Relaxed structures from a DFT study of F on O's site in amorphous InGaZnO4 (cooled at 270 K/ps)

They can include metastable forms and reference structures, such as a clean host or a free molecule. Learned potentials proposed many of the starting structures, and made any amorphous part.

A periodic cell (1 F, 24 Ga, 24 In, 95 O and 24 Zn atoms, charge +1), relaxed in r2SCAN:
168
Lattice="13.0094 0 0 0 13.0094 0 0 0 13.0094" pbc="T T T"
Ga 3.767 0.768 0.039
Zn 0.592 6.569 0.002
O 6.853 10.229 0.049
O 7.345 2.595 0.088
O 8.874 7.927 0.235
Ga 8.249 11.419 0.339
O 3.287 2.516 0.499
O 3.282 6.025 0.586
Zn 3.795 8.182 0.597
O 11.975 3.423 0.724
O 12.773 10.022 0.722
In 5.367 5.681 0.782
O 11.66 12.578 0.946
O 8.415 0.055 1.164
O 7.446 5.44 1.189
Zn 10.656 7.381 1.189
O 5.535 7.651 1.47
In 7.333 8.809 1.515
O 4.214 12.855 1.553
In 10.914 10.678 1.7
O 1.319 12.259 1.878
Ga 10.938 4.17 1.969
O 0.869 6.969 1.966
In 7.329 3.454 2.128
O 10.14 5.797 2.131
Zn 0.389 8.868 2.126
O 8.724 10.445 2.053
O 5.074 4.135 2.233
O 3.556 9.273 2.162
In 2.93 11.197 2.432
In 3.181 2.952 2.479
O 9.509 3.023 2.461
Zn 2.61 6.11 2.466
O 11.247 8.68 2.517
In 12.722 0.376 2.587
O 1.219 1.91 2.642
Zn 7.915 0.286 2.991
O 6.693 1.802 3.09
Zn 8.575 6.066 3.148
In 5.153 0.455 3.33
Ga 4.808 8.408 3.322
O 2.06 4.433 3.476
O 12.162 4.405 3.47
O 6.55 8.977 3.459
O 1.22 9.96 3.535
Zn 0.146 6.22 3.61
O 11.498 11.651 3.572
Ga 0.474 3.155 3.737
O 4.116 6.672 3.657
Zn 7.569 10.556 3.804
O 7.38 4.811 3.943
Zn 5.446 5.15 3.912
O 6.599 12.152 3.86
O 11.876 1.711 4.031
Ga 10.059 2.164 4.002
O 3.75 1.899 4.235
O 8.953 7.708 4.228
O 3.681 12.067 4.165
O 9.307 0.541 4.284
Ga 10.75 8.216 4.256
F 0.688 12.816 4.746
O 11.706 6.699 4.769
Ga 2.13 8.971 4.82
Zn 2.502 0.526 4.864
O 1.461 7.27 4.924
Ga 10.173 12.063 4.852
O 3.988 9.153 4.962
In 12.85 10.842 5.102
Zn 10.85 5.039 5.184
O 8.923 10.773 5.2
O 1.077 2.546 5.445
O 9.818 3.335 5.375
Zn 3.156 6.274 5.427
O 11.688 9.239 5.424
O 4.608 4.631 5.557
Zn 8.064 4.169 5.715
In 3.106 3.283 5.755
Zn 12.38 1.085 5.868
Ga 8.23 7.326 5.913
In 4.195 11.135 5.973
O 1.512 10.134 6.165
O 11.388 12.384 6.241
O 9.163 5.8 6.323
O 6.457 6.979 6.257
Zn 12.758 7.682 6.316
O 2.047 4.967 6.593
O 6.146 10.394 6.598
O 2.967 12.792 6.589
Ga 8.001 10.455 6.761
O 11.682 4.58 6.93
O 6.867 3.512 7.052
In 0.488 3.717 7.204
O 4.011 6.849 7.157
In 5.197 8.539 7.155
O 8.36 8.68 7.203
Zn 10.443 2.95 7.329
In 5.683 5.235 7.307
O 12.303 2.009 7.556
O 11.315 7.648 7.601
O 3.668 10.007 7.685
O 9.413 1.413 7.821
O 2.732 2.352 7.754
O 1.122 7.848 7.871
Zn 10.222 12.699 7.867
Ga 1.704 9.601 7.994
In 10.515 5.862 8.112
O 8.747 11.44 8.109
Ga 2.553 0.526 8.165
In 2.384 6.29 8.332
O 12.946 10.343 8.438
In 7.735 2.334 8.537
O 9.393 4.081 8.737
O 4.288 4.688 8.925
Zn 11.81 8.823 8.921
O 1.309 4.485 9.087
O 6.905 5.862 9.12
In 7.773 7.94 9.068
O 1.001 0.257 9.223
Ga 2.965 3.477 9.195
O 6.754 0.602 9.278
O 5.706 8.319 9.336
Zn 12.146 1.496 9.399
O 3.73 12.873 9.375
Zn 3.913 10.87 9.454
Ga 12.924 11.746 9.564
O 11.281 12.734 9.605
O 9.351 6.789 9.678
O 2.276 9.873 9.82
In 7.716 11.747 9.846
O 11.866 5.802 9.926
Ga 8.357 4.915 10.011
O 3.158 6.803 10.244
Ga 5.268 0.205 10.26
O 7.238 3.356 10.346
In 5.183 6.212 10.328
O 8.006 9.603 10.436
O 5.634 11.317 10.383
Ga 0.075 4.602 10.512
O 12.22 2.987 10.601
O 2.686 2.695 10.787
O 11.115 8.62 10.754
Ga 2.596 8.44 10.933
Zn 1.606 1.099 11.027
Ga 10.742 6.662 11.089
In 6.023 9.344 11.333
O 12.689 11.169 11.3
Ga 6.123 2.932 11.744
O 9.216 5.348 11.675
Zn 9.477 9.229 11.655
O 8.302 12.591 11.665
O 5.156 1.276 11.762
In 10.923 12.518 11.814
O 5.042 4.475 11.936
O 6.489 6.986 11.866
O 4.082 8.953 11.916
O 12.898 0.852 11.986
O 1.032 4.959 12.023
Zn 12.592 9.18 11.959
O 10.179 1.482 12.085
O 1.236 8.18 12.092
O 2.509 12.8 12.154
Ga 11.812 2.359 12.322
In 2.907 4.202 12.318
Ga 8.487 1.197 12.734
Ga 8.068 6.324 12.689
O 11.66 6.863 12.69
O 9.967 10.795 12.69
In 0.67 11.983 12.98

A periodic cell (1 F, 24 Ga, 24 In, 95 O and 24 Zn atoms, charge +1), relaxed in HSE06:
168
Lattice="13.0094 0 0 0 13.0094 0 0 0 13.0094" pbc="T T T"
O 6.852 10.232 0.03
Ga 3.768 0.78 0.053
O 7.348 2.584 0.081
O 8.849 7.927 0.239
Ga 8.239 11.434 0.325
O 3.276 2.522 0.515
O 3.286 6.002 0.58
Zn 3.844 8.218 0.585
O 11.926 3.443 0.692
O 12.757 10.029 0.723
In 5.347 5.659 0.802
O 11.68 12.575 0.966
O 8.425 0.058 1.158
O 7.415 5.412 1.152
Zn 10.633 7.372 1.188
O 5.546 7.636 1.449
In 7.319 8.826 1.49
O 4.21 12.87 1.569
In 10.906 10.685 1.696
O 1.321 12.237 1.899
Ga 10.926 4.167 1.972
O 0.867 6.971 1.96
O 8.725 10.448 2.028
In 7.336 3.454 2.118
O 10.12 5.79 2.133
Zn 0.374 8.867 2.124
O 3.591 9.304 2.149
O 5.058 4.123 2.242
In 2.948 11.208 2.446
In 3.164 2.95 2.489
O 9.508 3.024 2.481
Zn 2.612 6.116 2.453
O 11.226 8.687 2.511
In 12.732 0.366 2.601
O 1.205 1.908 2.639
Zn 7.919 0.307 2.984
O 6.683 1.812 3.07
Zn 8.582 6.07 3.183
In 5.159 0.465 3.333
Ga 4.809 8.413 3.32
O 6.549 8.984 3.424
O 2.042 4.435 3.451
O 12.154 4.388 3.466
O 1.225 9.946 3.534
Zn 0.159 6.202 3.606
O 4.128 6.676 3.646
O 11.499 11.645 3.577
Ga 0.473 3.149 3.741
Zn 7.567 10.564 3.788
O 6.603 12.165 3.837
O 7.382 4.801 3.934
Zn 5.44 5.125 3.917
O 11.882 1.697 4.035
Ga 10.071 2.162 4.011
O 3.739 1.899 4.238
O 3.702 12.062 4.174
O 9.32 0.538 4.273
O 8.959 7.704 4.258
Ga 10.754 8.211 4.251
O 11.717 6.701 4.756
Ga 2.13 8.964 4.823
F 0.697 12.808 4.785
Zn 2.524 0.503 4.889
O 1.48 7.261 4.911
O 3.982 9.158 4.946
Ga 10.171 12.06 4.856
In 12.854 10.823 5.074
Zn 10.862 5.042 5.202
O 8.907 10.786 5.204
O 1.087 2.568 5.449
O 9.828 3.325 5.387
Zn 3.166 6.269 5.423
O 11.686 9.24 5.414
O 4.607 4.618 5.567
Zn 8.072 4.166 5.715
In 3.112 3.274 5.773
Zn 12.371 1.071 5.878
Ga 8.244 7.325 5.943
In 4.211 11.116 5.97
O 1.493 10.119 6.162
O 11.367 12.385 6.247
O 9.176 5.796 6.325
O 6.475 6.975 6.295
Zn 12.752 7.681 6.315
O 2.061 4.952 6.604
O 6.145 10.376 6.588
O 3.006 12.778 6.609
Ga 7.997 10.452 6.765
O 11.692 4.597 6.944
O 6.873 3.521 7.064
In 0.485 3.73 7.194
O 4.022 6.845 7.152
In 5.205 8.53 7.175
O 8.36 8.683 7.222
Zn 10.433 2.96 7.345
In 5.682 5.233 7.315
O 12.302 2.027 7.548
O 11.32 7.641 7.61
O 3.671 9.994 7.668
O 2.764 2.343 7.759
O 1.142 7.832 7.849
O 9.406 1.423 7.866
Zn 10.206 12.702 7.881
Ga 1.7 9.587 7.986
In 10.522 5.865 8.126
O 8.719 11.451 8.114
Ga 2.573 0.523 8.173
In 2.398 6.287 8.322
In 7.716 2.328 8.54
O 12.954 10.335 8.46
O 9.396 4.1 8.738
O 4.288 4.689 8.927
Zn 11.785 8.835 8.921
O 1.307 4.485 9.076
O 6.898 5.863 9.131
In 7.775 7.939 9.08
O 1.01 0.258 9.219
Ga 2.96 3.482 9.192
O 6.733 0.604 9.272
O 5.721 8.326 9.322
Zn 12.154 1.49 9.386
Zn 3.912 10.87 9.434
O 3.724 12.871 9.4
Ga 12.938 11.747 9.569
O 11.297 12.725 9.613
O 9.354 6.8 9.67
O 2.287 9.858 9.8
In 7.7 11.755 9.847
O 11.855 5.788 9.942
Ga 8.351 4.915 10.006
O 3.176 6.816 10.219
Ga 5.265 0.202 10.273
O 7.239 3.351 10.343
In 5.183 6.211 10.329
O 8.001 9.611 10.43
O 5.633 11.315 10.371
Ga 0.078 4.597 10.51
O 12.233 2.978 10.6
O 2.678 2.708 10.785
O 11.105 8.627 10.759
Ga 2.599 8.438 10.923
Zn 1.607 1.097 11.037
Ga 10.734 6.664 11.091
In 6.027 9.348 11.316
O 12.72 11.183 11.311
Ga 6.127 2.936 11.745
O 9.193 5.375 11.663
Zn 9.473 9.252 11.653
O 8.22 12.598 11.669
O 5.146 1.283 11.765
O 6.487 7.012 11.83
In 10.974 12.522 11.827
O 5.042 4.473 11.941
O 4.089 8.961 11.892
O 12.892 0.852 11.999
O 1.045 4.961 12.008
Zn 12.596 9.183 11.959
O 10.177 1.449 12.075
O 1.235 8.178 12.069
O 2.499 12.816 12.188
Ga 11.795 2.358 12.31
In 2.906 4.192 12.325
Ga 8.48 1.184 12.721
Ga 8.037 6.334 12.679
O 11.65 6.88 12.688
O 9.964 10.834 12.671
Zn 0.585 6.57 12.999
In 0.676 11.986 13.002

A periodic cell (1 F, 24 Ga, 24 In, 95 O and 24 Zn atoms, charge -1), relaxed in r2SCAN:
168
Lattice="13.0094 0 0 0 13.0094 0 0 0 13.0094" pbc="T T T"
Ga 3.764 0.769 0.042
O 6.765 10.28 0.045
O 7.313 2.656 0.108
O 8.838 7.982 0.203
Ga 8.157 11.502 0.314
O 3.436 2.517 0.489
O 11.813 3.597 0.507
O 12.478 9.847 0.633
Zn 3.78 9.06 0.799
O 2.17 10.229 0.761
O 3.133 5.533 0.908
O 11.958 12.48 0.876
In 5.193 5.828 0.959
O 8.437 0.111 1.178
Zn 10.648 7.444 1.205
O 7.325 5.61 1.258
O 5.356 7.888 1.379
In 7.298 8.841 1.461
O 4.121 12.856 1.573
In 10.86 10.676 1.717
Zn 0.76 8.971 1.761
Ga 10.899 4.208 1.908
O 0.833 7.011 1.863
O 8.664 10.502 2.003
In 7.315 3.47 2.138
O 10.098 5.828 2.106
O 5.187 4.128 2.3
O 1.256 2.097 2.408
O 9.521 3.022 2.432
In 3.246 3.1 2.422
In 0.108 0.277 2.51
In 2.602 11.421 2.465
O 11.011 8.705 2.579
Zn 2.562 6.219 2.686
O 3.528 9.346 2.755
Zn 7.905 0.302 3.011
O 6.662 1.786 3.078
Zn 8.559 6.107 3.161
In 5.117 0.436 3.32
O 12.171 4.44 3.381
Zn 0.079 6.334 3.5
Ga 4.941 8.376 3.471
O 6.695 8.884 3.465
O 1.078 9.999 3.452
O 2.126 4.397 3.646
O 4.36 6.607 3.645
O 11.472 11.605 3.568
Ga 0.455 3.143 3.668
Zn 7.595 10.554 3.785
O 6.583 12.128 3.834
O 11.98 1.645 3.894
Ga 10.166 2.131 3.924
O 7.482 4.75 3.978
Zn 5.566 5.083 4.015
O 3.705 1.901 4.184
O 3.671 12.041 4.197
O 9.332 0.554 4.264
O 8.969 7.638 4.344
Ga 10.727 8.233 4.31
O 1.795 7.24 4.477
Ga 2.313 9.023 4.52
O 11.788 6.73 4.825
Ga 10.178 12.059 4.837
Zn 2.584 0.517 4.984
F 0.762 12.77 5.034
In 12.859 10.783 5.055
Zn 10.925 5.033 5.212
O 4.155 9.022 5.192
O 8.912 10.776 5.211
O 9.938 3.29 5.336
O 1.013 2.53 5.397
Zn 3.265 6.328 5.453
O 11.627 9.256 5.516
In 2.992 3.398 5.574
O 4.618 4.613 5.609
Zn 8.163 4.091 5.736
Zn 12.381 1.071 5.822
Ga 8.254 7.26 6.007
O 1.587 10.037 6.016
In 4.26 11.104 5.982
O 11.355 12.398 6.233
O 6.482 6.923 6.328
O 9.214 5.732 6.366
Zn 12.65 7.734 6.401
O 1.984 5.009 6.573
O 6.184 10.388 6.672
O 3.143 12.806 6.67
Ga 8.031 10.426 6.788
O 11.701 4.557 6.983
O 6.912 3.492 7.051
In 0.507 3.649 7.219
O 4.031 6.794 7.224
In 5.182 8.519 7.17
Zn 10.473 2.908 7.349
O 8.375 8.65 7.256
In 5.684 5.176 7.363
O 12.298 1.956 7.557
O 2.611 2.368 7.739
O 11.207 7.641 7.659
O 1.135 7.815 7.701
O 3.658 10.034 7.71
O 9.396 1.401 7.822
Ga 1.733 9.568 7.884
Zn 10.23 12.694 7.861
O 8.767 11.421 8.137
Ga 2.574 0.542 8.194
In 10.505 5.807 8.168
In 2.352 6.271 8.328
O 12.952 10.305 8.343
In 7.733 2.319 8.565
O 9.357 4.044 8.791
Zn 11.702 8.896 8.899
O 4.282 4.628 8.968
O 1.284 4.494 9.088
In 7.731 7.925 9.112
O 1 0.211 9.186
O 6.706 0.576 9.199
Ga 2.926 3.454 9.197
O 6.857 5.83 9.159
O 5.675 8.312 9.329
Zn 12.178 1.452 9.44
Zn 3.841 10.883 9.479
Ga 12.938 11.696 9.501
O 3.663 12.912 9.505
O 11.29 12.664 9.574
O 9.284 6.734 9.698
O 2.23 9.814 9.78
In 7.684 11.747 9.843
O 11.846 5.897 9.941
Ga 8.303 4.89 10.05
O 3.129 6.802 10.233
Ga 5.279 0.203 10.274
O 11.996 3.122 10.434
O 7.186 3.326 10.377
In 5.14 6.202 10.369
O 7.964 9.626 10.437
O 5.584 11.307 10.36
Ga 0.017 4.635 10.477
O 10.971 8.649 10.699
O 2.634 2.664 10.786
Zn 1.548 1.064 11.034
Ga 2.558 8.428 10.966
Ga 10.647 6.676 11.096
O 12.755 11.123 11.245
In 5.983 9.335 11.32
O 12.735 0.998 11.724
O 9.123 5.345 11.728
Zn 9.423 9.318 11.693
O 7.937 12.66 11.705
O 5.146 1.286 11.764
Ga 6.051 2.989 11.793
O 6.495 7.091 11.803
In 11.1 12.543 11.843
O 1.095 8.057 11.939
O 4.056 8.929 11.927
Zn 12.476 9.056 11.876
O 10.089 1.424 12.041
O 5.013 4.564 11.977
O 0.992 4.919 11.98
Ga 11.639 2.471 12.158
In 2.86 4.145 12.335
O 2.377 12.877 12.275
O 9.886 10.953 12.641
Ga 8.399 1.212 12.712
Ga 7.984 6.374 12.709
O 11.584 6.907 12.669
Zn 0.52 6.493 12.987
In 0.806 11.597 12.992

A periodic cell (1 F, 24 Ga, 24 In, 95 O and 24 Zn atoms, charge -1), relaxed in HSE06:
168
Lattice="13.0094 0 0 0 13.0094 0 0 0 13.0094" pbc="T T T"
O 6.781 10.235 0.022
In 0.825 11.543 0.022
Ga 3.757 0.8 0.057
O 7.305 2.624 0.092
O 8.815 7.961 0.203
Ga 8.159 11.47 0.324
O 3.399 2.546 0.485
O 11.765 3.605 0.478
O 3.16 5.636 0.706
Zn 3.982 9.274 0.707
O 12.497 9.803 0.685
In 5.218 5.818 0.806
O 2.167 10.205 0.823
O 12.002 12.446 0.902
O 7.301 5.496 1.147
O 8.412 0.086 1.172
Zn 10.63 7.415 1.195
O 5.403 7.807 1.379
In 7.283 8.824 1.478
O 4.099 12.97 1.629
In 10.861 10.639 1.725
Zn 0.836 8.97 1.799
Ga 10.875 4.192 1.897
O 0.915 6.996 1.931
O 8.645 10.482 1.998
In 7.274 3.5 2.115
O 10.048 5.799 2.068
O 5.108 4.2 2.27
O 1.26 2.096 2.41
In 3.237 3.045 2.434
O 9.504 3.02 2.446
In 0.189 0.24 2.512
Zn 2.624 6.125 2.509
O 4.129 9.857 2.49
In 2.713 11.414 2.51
O 10.97 8.682 2.57
Zn 7.901 0.343 2.998
O 6.643 1.824 3.055
Zn 8.597 6.098 3.221
O 12.166 4.401 3.346
In 5.132 0.455 3.368
Ga 4.896 8.482 3.407
Zn 0.129 6.277 3.546
O 6.705 8.818 3.496
O 1.266 9.944 3.531
O 2.134 4.437 3.59
O 4.159 6.749 3.646
O 11.454 11.553 3.58
Ga 0.418 3.101 3.662
Zn 7.527 10.542 3.777
O 11.989 1.625 3.907
Ga 10.173 2.126 3.917
O 7.407 4.801 3.947
Zn 5.478 5.2 3.937
O 6.611 12.173 3.856
O 9.351 0.545 4.234
O 3.711 1.938 4.213
Ga 10.746 8.201 4.305
O 3.686 12.127 4.269
O 8.983 7.636 4.368
O 11.73 6.662 4.761
Ga 10.146 12.036 4.824
O 1.508 7.284 4.885
Ga 2.162 8.992 4.855
In 12.843 10.802 5.042
Zn 2.581 0.561 5.056
O 4.02 9.091 5.109
F 0.762 12.77 5.112
Zn 10.892 5.006 5.22
O 8.876 10.77 5.199
O 9.899 3.275 5.328
O 1.041 2.556 5.379
In 2.99 3.454 5.536
Zn 3.186 6.349 5.452
O 11.726 9.197 5.458
O 4.601 4.683 5.56
Zn 8.117 4.095 5.697
Zn 12.342 1.037 5.832
Ga 8.247 7.266 6.009
In 4.233 11.126 6.01
O 1.488 10.126 6.178
O 11.311 12.37 6.228
O 6.473 6.953 6.349
Zn 12.78 7.65 6.32
O 9.178 5.72 6.364
O 1.996 4.98 6.607
O 6.152 10.356 6.614
O 3.146 12.811 6.726
Ga 8.001 10.424 6.771
O 6.877 3.498 7.038
O 11.707 4.521 6.968
In 0.512 3.623 7.219
O 4.011 6.825 7.203
In 5.168 8.525 7.182
O 8.386 8.662 7.247
Zn 10.46 2.898 7.347
In 5.667 5.195 7.325
O 12.298 1.939 7.549
O 11.309 7.574 7.583
O 3.655 10.014 7.715
O 9.373 1.399 7.828
O 2.578 2.349 7.752
O 1.153 7.819 7.832
Zn 10.204 12.686 7.875
Ga 1.693 9.576 8.007
In 10.525 5.799 8.135
O 8.705 11.438 8.118
Ga 2.554 0.536 8.241
In 2.375 6.266 8.351
In 7.711 2.324 8.537
O 12.924 10.277 8.456
O 9.362 4.048 8.753
O 4.253 4.641 8.922
Zn 11.73 8.795 8.885
O 1.279 4.495 9.088
O 6.856 5.823 9.132
In 7.754 7.919 9.084
O 0.984 0.191 9.226
O 6.7 0.596 9.217
Ga 2.911 3.451 9.179
O 5.718 8.314 9.304
Zn 12.171 1.434 9.444
Zn 3.862 10.88 9.486
O 3.657 12.903 9.536
O 9.301 6.734 9.639
Ga 12.9 11.693 9.559
O 11.264 12.656 9.6
O 2.259 9.833 9.835
In 7.687 11.761 9.845
O 11.838 5.88 9.93
Ga 8.319 4.897 10.004
O 3.177 6.812 10.24
Ga 5.278 0.198 10.281
In 5.16 6.171 10.339
O 5.614 11.307 10.343
O 11.983 3.116 10.421
O 7.213 3.328 10.353
O 7.993 9.618 10.412
Ga 0.007 4.625 10.471
O 10.979 8.614 10.705
O 2.629 2.655 10.767
Ga 2.589 8.421 10.989
Zn 1.539 1.048 11.072
Ga 10.658 6.66 11.091
In 6.037 9.318 11.276
O 12.745 11.13 11.304
O 12.715 1.012 11.725
O 9.148 5.378 11.673
Zn 9.436 9.315 11.689
O 7.94 12.63 11.707
O 5.137 1.284 11.765
Ga 6.077 2.97 11.761
O 6.484 7.051 11.785
O 5.016 4.521 11.905
O 1.121 8.053 11.948
O 4.106 8.996 11.872
Zn 12.472 9.014 11.92
In 11.122 12.542 11.9
O 0.979 4.901 11.972
O 10.084 1.394 12.065
Ga 11.612 2.473 12.14
In 2.854 4.135 12.29
O 2.365 12.879 12.334
Ga 8.389 1.181 12.714
Ga 7.994 6.357 12.685
O 11.61 6.907 12.668
O 9.9 10.941 12.662
Zn 0.562 6.493 12.996

A periodic cell (24 Ga, 24 In, 96 O and 24 Zn atoms), relaxed in r2SCAN:
168
Lattice="13.0094 0 0 0 13.0094 0 0 0 13.0094" pbc="T T T"
Ga 3.753 0.795 0.036
Zn 0.587 6.491 0.006
O 7.299 2.543 0.112
O 6.797 10.217 0.075
O 8.876 7.929 0.187
Ga 8.198 11.433 0.356
O 3.301 2.518 0.486
O 11.821 3.511 0.582
O 3.167 5.673 0.699
Zn 4.014 8.851 0.7
O 12.565 9.828 0.662
In 5.239 5.669 0.849
O 2.24 10.354 0.804
O 12.188 12.44 0.98
O 7.329 5.391 1.076
O 8.578 0.048 1.188
Zn 10.662 7.376 1.192
O 5.545 7.661 1.32
In 7.343 8.757 1.491
In 10.894 10.578 1.717
O 4.055 12.985 1.657
Zn 0.92 9.016 1.767
Ga 10.879 4.176 1.94
O 0.938 7.039 1.918
O 8.691 10.409 2.012
In 7.317 3.462 2.12
O 10.035 5.787 2.078
O 5.106 4.06 2.284
O 1.165 1.901 2.53
In 3.191 2.929 2.458
O 9.472 3.018 2.461
Zn 2.6 6.089 2.521
O 3.847 9.282 2.498
In 3.082 11.188 2.471
O 11.055 8.639 2.559
In 12.673 0.396 2.718
Zn 7.929 0.269 2.957
O 6.723 1.795 3.139
Zn 8.634 6.103 3.286
In 5.162 0.486 3.415
O 12.179 4.475 3.355
O 2.086 4.368 3.509
Zn 0.087 6.368 3.514
O 6.699 8.787 3.509
O 1.337 10.069 3.463
O 11.359 11.65 3.51
Ga 4.949 8.296 3.562
O 6.57 12.04 3.558
Ga 0.451 3.179 3.668
O 4.188 6.59 3.675
Zn 7.581 10.483 3.788
O 7.41 4.811 3.947
O 11.808 1.812 4
Ga 9.989 2.174 4.022
Zn 5.473 5.059 3.961
O 3.668 1.837 4.237
O 3.741 12.043 4.222
O 9.243 0.552 4.338
Ga 10.771 8.257 4.317
O 8.997 7.709 4.354
O 0.632 12.831 4.568
O 11.73 6.709 4.793
O 1.53 7.291 4.809
Ga 2.176 8.999 4.767
Zn 2.401 0.422 4.863
Ga 10.129 12.06 4.866
In 12.922 10.935 5.048
O 4.044 9.053 5.134
Zn 10.879 5.041 5.189
O 8.874 10.768 5.22
O 1.008 2.595 5.395
O 9.811 3.368 5.381
Zn 3.149 6.263 5.443
O 11.824 9.281 5.388
O 4.588 4.575 5.582
In 3.03 3.282 5.687
Zn 12.497 1.013 5.8
Zn 8.062 4.177 5.752
Ga 8.215 7.326 5.987
O 1.577 10.133 6.141
In 4.137 11.107 6.055
O 6.433 6.962 6.242
O 11.345 12.38 6.23
Zn 12.782 7.712 6.315
O 9.149 5.79 6.356
O 2.011 4.972 6.584
O 6.119 10.404 6.607
O 2.987 12.8 6.615
Ga 7.965 10.455 6.792
O 11.672 4.563 6.942
O 6.848 3.49 7.051
In 0.471 3.678 7.196
O 4.01 6.805 7.182
In 5.177 8.521 7.17
Zn 10.456 2.918 7.325
In 5.653 5.208 7.318
O 8.315 8.685 7.263
O 12.301 1.952 7.517
O 11.272 7.663 7.544
O 2.656 2.345 7.731
O 9.4 1.406 7.832
O 1.134 7.824 7.816
O 3.651 9.991 7.764
Zn 10.222 12.696 7.852
Ga 1.708 9.576 7.99
In 10.509 5.86 8.102
O 8.719 11.462 8.114
Ga 2.542 0.521 8.184
In 2.37 6.261 8.339
O 12.945 10.305 8.4
In 7.731 2.336 8.544
O 9.369 4.066 8.727
O 4.258 4.65 8.937
Zn 11.742 8.831 8.88
O 1.277 4.473 9.075
O 6.867 5.831 9.093
In 7.74 7.924 9.128
O 0.986 0.224 9.208
Ga 2.925 3.451 9.179
O 6.722 0.605 9.253
O 5.689 8.332 9.306
Zn 12.134 1.467 9.391
O 3.69 12.875 9.434
Zn 3.867 10.853 9.527
Ga 12.913 11.713 9.52
O 9.316 6.751 9.649
O 11.274 12.681 9.583
O 11.859 5.892 9.895
O 2.234 9.835 9.858
In 7.703 11.768 9.858
Ga 8.337 4.91 9.995
O 3.147 6.782 10.249
Ga 5.264 0.196 10.27
In 5.168 6.19 10.337
O 7.236 3.344 10.367
O 8.021 9.645 10.435
O 5.606 11.308 10.381
O 12.014 3.088 10.457
Ga 0.008 4.625 10.461
O 11.018 8.619 10.699
O 2.643 2.652 10.764
Zn 1.526 1.083 11.038
Ga 2.581 8.403 10.977
Ga 10.678 6.648 11.084
In 6.059 9.328 11.307
O 12.734 11.125 11.263
O 9.204 5.346 11.666
O 6.607 7.084 11.666
Zn 9.47 9.297 11.693
O 7.981 12.592 11.745
O 12.754 0.964 11.791
O 5.127 1.279 11.765
Ga 6.105 2.951 11.763
O 5.032 4.502 11.918
O 4.119 8.912 11.875
Zn 12.491 8.996 11.924
In 11.129 12.526 11.862
O 0.961 4.903 11.98
O 1.175 8.095 12.049
O 10.124 1.383 12.072
Ga 11.668 2.446 12.183
O 2.412 12.875 12.238
In 2.853 4.151 12.285
Ga 8.432 1.15 12.726
Ga 8.023 6.329 12.662
O 11.645 6.894 12.66
O 9.966 10.923 12.69
In 0.873 11.587 12.94
